Relaxed crystal structures

Bi3Mn2Sb3O14 (R-3m), relaxed in r2SCAN+U:
{"group": "R-3m", "cell": {"a": 7.469, "c": 17.814}, "sites": [["Bi", "9d", 0.5, 0, 0.5], ["Mn", "3a", 0, 0, 0], ["Mn", "3b", 0, 0, 0.5], ["Sb", "9e", 0.5, 0, 0], ["O", "6c", 0, 0, 0.1132], ["O", "18h", 0.1329, 0.8671, 0.6841], ["O", "18h", 0.148, 0.852, 0.4422]]}

MnCrTiO4 (P41), relaxed in r2SCAN+U:
{"group": "P4_1", "cell": {"a": 6.034, "c": 8.593}, "sites": [["Mn", "4a", 0.2497, 0.2535, 0], ["Ti", "4a", 0.0004, 0.2544, 0.6227], ["Cr", "4a", 0.2532, 0.4999, 0.377], ["O", "4a", 0.0264, 0.2589, 0.3842], ["O", "4a", 0.0335, 0.7479, 0.3669], ["O", "4a", 0.2614, 0.481, 0.6077], ["O", "4a", 0.2514, 0.5252, 0.1427]]}

La2MnMoO6 (P21/c), relaxed in r2SCAN+U:
{"group": "P2_1/n", "cell": {"a": 5.625, "b": 5.784, "c": 8.158, "beta": 90.07}, "sites": [["La", "4e", 0.9913, 0.052, 0.2513], ["Mn", "2b", 0.5, 0, 0], ["Mo", "2c", 0, 0.5, 0], ["O", "4e", 0.099, 0.4643, 0.2472], ["O", "4e", 0.709, 0.3093, 0.0486], ["O", "4e", 0.6875, 0.2883, 0.4464]]}

Y2MnMoO6 (P21/c), relaxed in r2SCAN+U:
{"group": "P2_1/n", "cell": {"a": 5.379, "b": 5.706, "c": 7.941, "beta": 90.31}, "sites": [["Y", "4e", 0.9821, 0.0674, 0.2526], ["Mn", "2b", 0.5, 0, 0], ["Mo", "2c", 0, 0.5, 0], ["O", "4e", 0.1328, 0.4379, 0.2456], ["O", "4e", 0.6957, 0.3168, 0.062], ["O", "4e", 0.6762, 0.2968, 0.4292]]}

Sm2MnMoO6 (P21/c), relaxed in r2SCAN+U:
{"group": "P2_1/n", "cell": {"a": 5.468, "b": 5.782, "c": 7.978, "beta": 90.26}, "sites": [["Sm", "4e", 0.9841, 0.0667, 0.2517], ["Mn", "2b", 0.5, 0, 0], ["Mo", "2c", 0, 0.5, 0], ["O", "4e", 0.1187, 0.4517, 0.2474], ["O", "4e", 0.698, 0.316, 0.0557], ["O", "4e", 0.6784, 0.2949, 0.4372]]}
